Relaxed crystal structures

CsV4S8 (C2), relaxed in r2SCAN:
{"group": "C2", "cell": {"a": 11.531, "b": 6.665, "c": 9.557, "beta": 114.2}, "sites": [["Cs", "2a", 0, 0, 0], ["V", "2b", 0, 0.458, 0.5], ["V", "2b", 0, 0.9131, 0.5], ["V", "4c", 0.2393, 0.6944, 0.5133], ["S", "4c", 0.0265, 0.6847, 0.3295], ["S", "4c", 0.0348, 0.1863, 0.3521], ["S", "4c", 0.2205, 0.4231, 0.6578], ["S", "4c", 0.2215, 0.9317, 0.6655]]}

NaVS2 (C2/m), relaxed in r2SCAN:
{"group": "C2/m", "cell": {"a": 6.289, "b": 3.522, "c": 6.842, "beta": 107.5}, "sites": [["V", "2a", 0, 0, 0], ["Na", "2d", 0, 0.5, 0.5], ["S", "4i", 0.2656, 0, 0.7936]]}

CsVS2 (I-42d), relaxed in r2SCAN:
{"group": "I-42d", "cell": {"a": 7.247, "c": 9.056}, "sites": [["V", "4a", 0, 0, 0], ["Cs", "4b", 0, 0, 0.5], ["S", "8d", 0.1143, 0.25, 0.125]]}

ZnV4S8 (F-43m), relaxed in r2SCAN:
{"group": "F-43m", "cell": {"a": 9.762}, "sites": [["Zn", "4a", 0, 0, 0], ["V", "16e", 0.3889, 0.3889, 0.3889], ["S", "16e", 0.1359, 0.1359, 0.1359], ["S", "16e", 0.6259, 0.6259, 0.6259]]}

MnV4S8 (F-43m), relaxed in r2SCAN:
{"group": "F-43m", "cell": {"a": 9.83}, "sites": [["Mn", "4a", 0, 0, 0], ["V", "16e", 0.3891, 0.3891, 0.3891], ["S", "16e", 0.137, 0.137, 0.137], ["S", "16e", 0.6251, 0.6251, 0.6251]]}

AlV6S12 (Imm2), relaxed in r2SCAN:
{"group": "Imm2", "cell": {"a": 20.641, "b": 6.881, "c": 9.749}, "sites": [["Al", "4c", 0.3328, 0, 0.0002], ["V", "4c", 0.263, 0, 0.3925], ["V", "4c", 0.5864, 0, 0.3901], ["V", "4c", 0.9269, 0, 0.3836], ["V", "4d", 0, 0.7824, 0.6143], ["V", "8e", 0.3368, 0.7744, 0.6095], ["S", "4c", 0.0899, 0, 0.1369], ["S", "4c", 0.4229, 0, 0.131], ["S", "4c", 0.7559, 0, 0.1356], ["S", "4d", 0, 0.266, 0.8615], ["S", "8e", 0.3319, 0.2685, 0.8673], ["S", "4c", 0.4201, 0, 0.627], ["S", "4c", 0.7473, 0, 0.6269], ["S", "4c", 0.0847, 0, 0.6235], ["S", "4d", 0, 0.2527, 0.3745], ["S", "8e", 0.3367, 0.2516, 0.374]]}

FeV4S8 (F-43m), relaxed in r2SCAN:
{"group": "F-43m", "cell": {"a": 9.773}, "sites": [["Fe", "4a", 0, 0, 0], ["V", "16e", 0.3882, 0.3882, 0.3882], ["S", "16e", 0.1348, 0.1348, 0.1348], ["S", "16e", 0.6253, 0.6253, 0.6253]]}
